Relaxed structures from a DFT study of these cases:
- S in place of one Al atom in the top plane of the Al-terminated θ-CuAl2(001) surface
- S in place of one Al atom 2.3 Å below the Al-terminated θ-CuAl2(001) surface
- S in place of one Al atom 4.7 Å below the Al-terminated θ-CuAl2(001) surface

They can include metastable forms, forms that only their symmetry keeps from distorting, and reference structures, such as a clean host or a free molecule. Many lattices were held, and may come from another functional. Learned potentials proposed many of the starting structures, and made any amorphous part.

A slab (47 Al, 20 Cu and 1 S atoms), relaxed in rev-vdW-DF2 with the first 24 atoms held:
68
Lattice="8.5418 0 0 0 8.5418 0 0 0 25.7" pbc="T T F"
Al 2.135 0.783 5.5
Al 5.054 2.135 5.5
Al 7.758 2.135 5.5
Al 2.135 3.488 5.5
Al 6.406 5.054 5.5
Al 0.783 6.406 5.5
Al 3.488 6.406 5.5
Al 6.406 7.758 5.5
Cu 0 0 6.717
Cu 4.271 0 6.717
Cu 0 4.271 6.717
Cu 4.271 4.271 6.717
Al 6.406 0.783 7.934
Al 0.783 2.135 7.934
Al 3.488 2.135 7.934
Al 6.406 3.488 7.934
Al 2.135 5.054 7.934
Al 5.054 6.406 7.934
Al 7.758 6.406 7.934
Al 2.135 7.758 7.934
Cu 0 0 9.15
Cu 4.271 0 9.15
Cu 0 4.271 9.15
Cu 4.271 4.271 9.15
Al 3.491 6.405 10.342
Al 2.128 0.773 10.369
Al 5.016 2.134 10.385
Al 7.762 2.134 10.351
Al 2.128 3.496 10.367
Al 6.395 5.04 10.352
Al 0.771 6.405 10.37
Al 6.395 7.773 10.352
Cu 8.532 0.006 11.552
Cu 4.244 4.27 11.586
Cu 8.531 4.259 11.55
Cu 4.243 8.537 11.587
Al 6.381 0.787 12.727
Al 0.793 2.131 12.744
Al 6.381 3.473 12.721
Al 7.729 6.402 12.72
Al 3.477 2.13 12.804
Al 2.11 5.047 12.759
Al 5.029 6.402 12.761
Al 2.111 7.758 12.761
Cu 8.53 0.012 13.969
Cu 8.527 4.245 13.965
Cu 4.224 4.286 14.036
Cu 4.225 8.513 14.039
Al 6.374 5.038 15.012
Al 6.376 7.758 15.011
Al 7.676 2.127 15.112
Al 0.714 6.396 15.137
Al 2.087 0.759 15.214
Al 4.965 2.127 15.207
Al 2.086 3.487 15.196
Al 3.436 6.397 15.233
Cu 8.395 4.309 16.46
Cu 8.399 8.485 16.468
Cu 4.195 4.31 16.584
Cu 4.187 8.484 16.593
Al 7.207 6.398 17.216
Al 6.346 0.844 17.428
Al 6.348 3.409 17.428
Al 0.674 2.128 17.454
Al 3.331 2.133 17.517
Al 1.944 5.055 17.504
Al 1.937 7.685 17.494
S 4.869 6.397 17.67

A slab (47 Al, 20 Cu and 1 S atoms), relaxed in rev-vdW-DF2 with the first 24 atoms held:
68
Lattice="8.5418 0 0 0 8.5418 0 0 0 25.7" pbc="T T F"
Al 2.135 0.783 5.5
Al 5.054 2.135 5.5
Al 7.758 2.135 5.5
Al 2.135 3.488 5.5
Al 6.406 5.054 5.5
Al 0.783 6.406 5.5
Al 3.488 6.406 5.5
Al 6.406 7.758 5.5
Cu 0 0 6.717
Cu 4.271 0 6.717
Cu 0 4.271 6.717
Cu 4.271 4.271 6.717
Al 6.406 0.783 7.934
Al 0.783 2.135 7.934
Al 3.488 2.135 7.934
Al 6.406 3.488 7.934
Al 2.135 5.054 7.934
Al 5.054 6.406 7.934
Al 7.758 6.406 7.934
Al 2.135 7.758 7.934
Cu 0 0 9.15
Cu 4.271 0 9.15
Cu 0 4.271 9.15
Cu 4.271 4.271 9.15
Al 6.402 7.751 10.333
Al 2.142 0.775 10.35
Al 5.041 2.136 10.364
Al 7.758 2.138 10.354
Al 2.135 3.492 10.362
Al 6.404 5.044 10.352
Al 0.773 6.4 10.355
Al 3.498 6.402 10.354
Cu 8.54 8.538 11.544
Cu -0.001 4.273 11.562
Cu 4.27 4.273 11.573
Cu 4.279 8.534 11.56
Al 0.792 2.145 12.736
Al 2.15 7.738 12.733
Al 6.402 0.766 12.769
Al 3.512 2.132 12.761
Al 6.403 3.51 12.797
Al 2.144 5.046 12.779
Al 5.04 6.395 12.805
Al 7.725 6.395 12.78
Cu 0.003 8.524 13.927
Cu 4.269 4.267 14.021
Cu 8.53 4.277 13.991
Cu 4.273 8.517 13.987
Al 2.153 0.804 15.089
Al 5.086 2.11 15.103
Al 7.785 2.113 15.095
Al 0.886 6.388 15.084
Al 2.116 3.494 15.165
Al 6.425 7.756 15.22
Al 6.409 5.057 15.282
Al 3.697 6.382 15.356
Cu 0.07 8.496 16.341
Cu 4.339 0.066 16.455
Cu 4.307 4.139 16.514
Cu 8.516 4.265 16.502
Al 6.428 3.036 17.395
Al 2.214 7.763 17.422
Al 0.686 2.067 17.497
Al 3.345 2.086 17.481
Al 2.172 5.09 17.455
Al 8.1 6.411 17.616
Al 6.518 0.342 17.781
S 6.824 7.188 19.257

A slab (47 Al, 20 Cu and 1 S atoms), relaxed in rev-vdW-DF2 with the first 24 atoms held:
68
Lattice="8.5418 0 0 0 8.5418 0 0 0 25.7" pbc="T T F"
Al 2.135 0.783 5.5
Al 5.054 2.135 5.5
Al 7.758 2.135 5.5
Al 2.135 3.488 5.5
Al 6.406 5.054 5.5
Al 0.783 6.406 5.5
Al 3.488 6.406 5.5
Al 6.406 7.758 5.5
Cu 0 0 6.717
Cu 4.271 0 6.717
Cu 0 4.271 6.717
Cu 4.271 4.271 6.717
Al 6.406 0.783 7.934
Al 0.783 2.135 7.934
Al 3.488 2.135 7.934
Al 6.406 3.488 7.934
Al 2.135 5.054 7.934
Al 5.054 6.406 7.934
Al 7.758 6.406 7.934
Al 2.135 7.758 7.934
Cu 0 0 9.15
Cu 4.271 0 9.15
Cu 0 4.271 9.15
Cu 4.271 4.271 9.15
Al 2.13 0.799 10.302
Al 2.13 3.478 10.305
Al 5.066 2.135 10.379
Al 7.781 2.136 10.385
Al 6.406 5.034 10.365
Al 0.762 6.405 10.374
Al 3.458 6.404 10.355
Al 6.406 7.773 10.359
Cu 8.53 0.004 11.584
Cu 4.292 4.268 11.574
Cu 8.53 4.265 11.588
Cu 4.291 8.54 11.569
Al 2.166 4.79 12.706
Al 7.646 6.405 12.69
Al 2.163 8.002 12.692
Al 6.416 0.774 12.79
Al 0.807 2.135 12.79
Al 3.525 2.133 12.799
Al 6.418 3.497 12.8
Al 4.985 6.402 12.797
Cu 4.292 4.265 14.041
Cu 4.29 8.538 14.029
Cu 0.006 0.042 14.058
Cu 0.009 4.23 14.07
S 1.395 6.403 14.27
Al 5.019 2.129 15.213
Al 6.438 5.025 15.222
Al 6.438 7.778 15.205
Al 2.179 0.799 15.279
Al 7.739 2.136 15.279
Al 2.18 3.474 15.298
Al 3.615 6.401 15.275
Cu 8.526 0.124 16.574
Cu 8.524 4.143 16.6
Cu 4.231 4.353 16.583
Cu 4.231 8.455 16.561
Al 8.024 6.41 17.263
Al 6.33 0.801 17.53
Al 6.327 3.433 17.534
Al 5.352 6.408 17.539
Al 0.931 2.129 17.591
Al 3.583 2.125 17.568
Al 2.051 5.038 17.644
Al 2.053 7.815 17.645

A slab (47 Al, 20 Cu and 1 S atoms), relaxed in rev-vdW-DF2 with the first 24 atoms held:
68
Lattice="8.5418 0 0 0 8.5418 0 0 0 25.7" pbc="T T F"
Al 2.135 0.783 5.5
Al 5.054 2.135 5.5
Al 7.758 2.135 5.5
Al 2.135 3.488 5.5
Al 6.406 5.054 5.5
Al 0.783 6.406 5.5
Al 3.488 6.406 5.5
Al 6.406 7.758 5.5
Cu 0 0 6.717
Cu 4.271 0 6.717
Cu 0 4.271 6.717
Cu 4.271 4.271 6.717
Al 6.406 0.783 7.934
Al 0.783 2.135 7.934
Al 3.488 2.135 7.934
Al 6.406 3.488 7.934
Al 2.135 5.054 7.934
Al 5.054 6.406 7.934
Al 7.758 6.406 7.934
Al 2.135 7.758 7.934
Cu 0 0 9.15
Cu 4.271 0 9.15
Cu 0 4.271 9.15
Cu 4.271 4.271 9.15
Al 2.133 0.77 10.37
Al 5.058 2.136 10.369
Al 7.769 2.136 10.379
Al 2.134 3.504 10.371
Al 6.417 5.052 10.37
Al 0.765 6.406 10.369
Al 3.485 6.405 10.367
Al 6.417 7.759 10.368
Cu 4.274 0.001 11.55
Cu 0.005 4.272 11.583
Cu 4.275 4.268 11.553
Cu 0.004 8.54 11.581
Al 6.426 0.786 12.746
Al 3.508 2.134 12.747
Al 6.428 3.489 12.749
Al 2.137 5.067 12.75
Al 5.093 6.404 12.699
Al 2.134 7.743 12.747
Al 0.789 2.135 12.766
Al 7.858 6.405 12.847
Cu 0.017 0.055 14.025
Cu 0.025 4.216 14.031
Cu 4.3 4.3 13.962
Cu 4.301 8.507 13.955
Al 2.189 0.787 15.14
Al 5.104 2.132 15.101
Al 2.193 3.475 15.148
Al 6.444 5.05 15.138
Al 3.455 6.405 15.118
Al 6.441 7.742 15.129
Al 7.825 2.133 15.256
S 1.194 6.408 15.974
Cu 4.285 4.303 16.418
Cu 4.286 8.512 16.404
Cu 0.027 4.281 16.606
Cu 0.028 8.511 16.594
Al 6.381 3.437 17.447
Al 6.383 0.797 17.452
Al 1.067 2.125 17.462
Al 3.692 2.133 17.493
Al 7.265 6.393 17.48
Al 2.229 4.941 17.739
Al 4.628 6.415 17.7
Al 2.236 7.897 17.736

A slab (47 Al, 20 Cu and 1 S atoms), relaxed in rev-vdW-DF2 with the first 24 atoms held:
68
Lattice="8.5418 0 0 0 8.5418 0 0 0 25.7" pbc="T T F"
Al 2.135 0.783 5.5
Al 5.054 2.135 5.5
Al 7.758 2.135 5.5
Al 2.135 3.488 5.5
Al 6.406 5.054 5.5
Al 0.783 6.406 5.5
Al 3.488 6.406 5.5
Al 6.406 7.758 5.5
Cu 0 0 6.717
Cu 4.271 0 6.717
Cu 0 4.271 6.717
Cu 4.271 4.271 6.717
Al 6.406 0.783 7.934
Al 0.783 2.135 7.934
Al 3.488 2.135 7.934
Al 6.406 3.488 7.934
Al 2.135 5.054 7.934
Al 5.054 6.406 7.934
Al 7.758 6.406 7.934
Al 2.135 7.758 7.934
Cu 0 0 9.15
Cu 4.271 0 9.15
Cu 0 4.271 9.15
Cu 4.271 4.271 9.15
Al 7.771 2.136 10.348
Al 0.788 6.407 10.33
Al 2.148 0.771 10.353
Al 5.059 2.136 10.363
Al 2.148 3.503 10.356
Al 6.411 5.055 10.362
Al 3.494 6.406 10.382
Al 6.411 7.757 10.36
Cu 0.019 4.28 11.549
Cu 0.018 8.534 11.547
Cu 4.275 4.275 11.567
Cu 4.275 8.538 11.565
Al 6.424 0.786 12.725
Al 0.816 2.137 12.698
Al 6.424 3.49 12.73
Al 3.543 2.136 12.766
Al 2.158 5.084 12.792
Al 5.096 6.405 12.757
Al 7.86 6.406 12.838
Al 2.158 7.727 12.785
Cu 0.036 0.041 13.937
Cu 0.035 4.23 13.944
Cu 4.321 4.283 14.001
Cu 4.321 8.527 13.994
Al 2.164 0.775 15.082
Al 7.753 2.134 15.098
Al 2.161 3.5 15.09
Al 6.489 5.061 15.103
Al 6.491 7.748 15.09
Al 5.063 2.131 15.168
Al 3.441 6.405 15.188
Cu 0.055 0.04 16.361
Cu 0.044 4.235 16.374
Cu 4.322 4.337 16.509
Cu 4.317 8.476 16.497
Al 6.477 0.773 17.441
Al 3.446 2.136 17.422
Al 6.468 3.425 17.424
Al 5.53 6.409 17.403
Al 0.754 2.138 17.461
Al 2.134 4.802 17.522
Al 8.236 6.415 17.461
Al 2.135 8.032 17.527
S 1.595 6.415 19.097

A slab (47 Al, 20 Cu and 1 S atoms), relaxed in rev-vdW-DF2 with the first 24 atoms held:
68
Lattice="8.5418 0 0 0 8.5418 0 0 0 25.7" pbc="T T F"
Al 2.135 0.783 5.5
Al 5.054 2.135 5.5
Al 7.758 2.135 5.5
Al 2.135 3.488 5.5
Al 6.406 5.054 5.5
Al 0.783 6.406 5.5
Al 3.488 6.406 5.5
Al 6.406 7.758 5.5
Cu 0 0 6.717
Cu 4.271 0 6.717
Cu 0 4.271 6.717
Cu 4.271 4.271 6.717
Al 6.406 0.783 7.934
Al 0.783 2.135 7.934
Al 3.488 2.135 7.934
Al 6.406 3.488 7.934
Al 2.135 5.054 7.934
Al 5.054 6.406 7.934
Al 7.758 6.406 7.934
Al 2.135 7.758 7.934
Cu 0 0 9.15
Cu 4.271 0 9.15
Cu 0 4.271 9.15
Cu 4.271 4.271 9.15
Al 6.376 4.842 10.299
Al 0.89 6.406 10.294
Al 6.378 7.964 10.297
Al 2.127 0.773 10.391
Al 5.001 2.134 10.408
Al 7.724 2.136 10.365
Al 2.126 3.497 10.393
Al 3.549 6.405 10.404
Cu 8.534 0.048 11.606
Cu 8.533 4.222 11.61
Cu 4.244 4.275 11.609
Cu 4.245 8.532 11.606
S 7.215 6.402 11.886
Al 0.762 2.134 12.843
Al 3.484 2.133 12.792
Al 2.083 5.028 12.833
Al 2.083 7.774 12.824
Al 6.372 0.798 12.859
Al 6.372 3.468 12.864
Al 4.968 6.401 12.885
Cu 4.243 8.518 14.047
Cu 8.523 0.041 14.061
Cu 8.523 4.22 14.07
Cu 4.244 4.284 14.055
Al 0.685 6.402 15.14
Al 2.121 0.779 15.247
Al 5.02 2.129 15.225
Al 6.402 5.058 15.249
Al 6.403 7.742 15.236
Al 7.731 2.129 15.273
Al 2.121 3.485 15.258
Al 3.421 6.401 15.276
Cu 4.246 8.519 16.538
Cu 8.518 0.006 16.557
Cu 4.246 4.284 16.552
Cu 8.513 4.251 16.571
Al 6.363 0.78 17.533
Al 0.863 2.127 17.502
Al 3.488 2.127 17.543
Al 6.36 3.438 17.525
Al 2.085 5.108 17.509
Al 5.121 6.406 17.511
Al 7.746 6.403 17.545
Al 2.093 7.719 17.513

A slab (47 Al, 20 Cu and 1 S atoms), relaxed in rev-vdW-DF2 with the first 24 atoms held:
68
Lattice="8.5418 0 0 0 8.5418 0 0 0 25.7" pbc="T T F"
Al 2.135 0.783 5.5
Al 5.054 2.135 5.5
Al 7.758 2.135 5.5
Al 2.135 3.488 5.5
Al 6.406 5.054 5.5
Al 0.783 6.406 5.5
Al 3.488 6.406 5.5
Al 6.406 7.758 5.5
Cu 0 0 6.717
Cu 4.271 0 6.717
Cu 0 4.271 6.717
Cu 4.271 4.271 6.717
Al 6.406 0.783 7.934
Al 0.783 2.135 7.934
Al 3.488 2.135 7.934
Al 6.406 3.488 7.934
Al 2.135 5.054 7.934
Al 5.054 6.406 7.934
Al 7.758 6.406 7.934
Al 2.135 7.758 7.934
Cu 0 0 9.15
Cu 4.271 0 9.15
Cu 0 4.271 9.15
Cu 4.271 4.271 9.15
Al 7.754 2.137 10.331
Al 6.404 5.047 10.344
Al 3.462 6.404 10.337
Al 6.404 7.763 10.341
Al 2.133 0.778 10.361
Al 5.011 2.136 10.394
Al 2.131 3.496 10.366
Al 0.69 6.406 10.416
Cu 8.531 0.054 11.558
Cu 8.529 4.221 11.564
Cu 4.25 4.293 11.589
Cu 4.25 8.518 11.584
Al 6.374 0.797 12.75
Al 0.799 2.137 12.75
Al 3.521 2.136 12.823
Al 6.377 3.475 12.758
Al 2.113 5.032 12.782
Al 4.985 6.406 12.758
Al 2.112 7.773 12.775
S 7.29 6.414 13.467
Cu 0.012 0.02 13.984
Cu 0.017 4.246 14.002
Cu 4.292 8.536 14.045
Cu 4.295 4.278 14.054
Al 2.166 0.787 15.208
Al 7.768 2.133 15.196
Al 2.169 3.496 15.23
Al 0.969 6.406 15.218
Al 5.073 2.137 15.263
Al 6.41 5.001 15.318
Al 3.648 6.41 15.276
Al 6.407 7.815 15.305
Cu 0.061 4.303 16.487
Cu 0.064 8.513 16.461
Cu 4.335 0.038 16.6
Cu 4.332 4.242 16.616
Al 7.785 6.414 17.449
Al 0.745 2.129 17.497
Al 3.364 2.135 17.505
Al 6.512 3.413 17.546
Al 2.207 5.122 17.515
Al 2.203 7.754 17.521
Al 6.524 0.783 17.576
Al 5.173 6.417 17.563
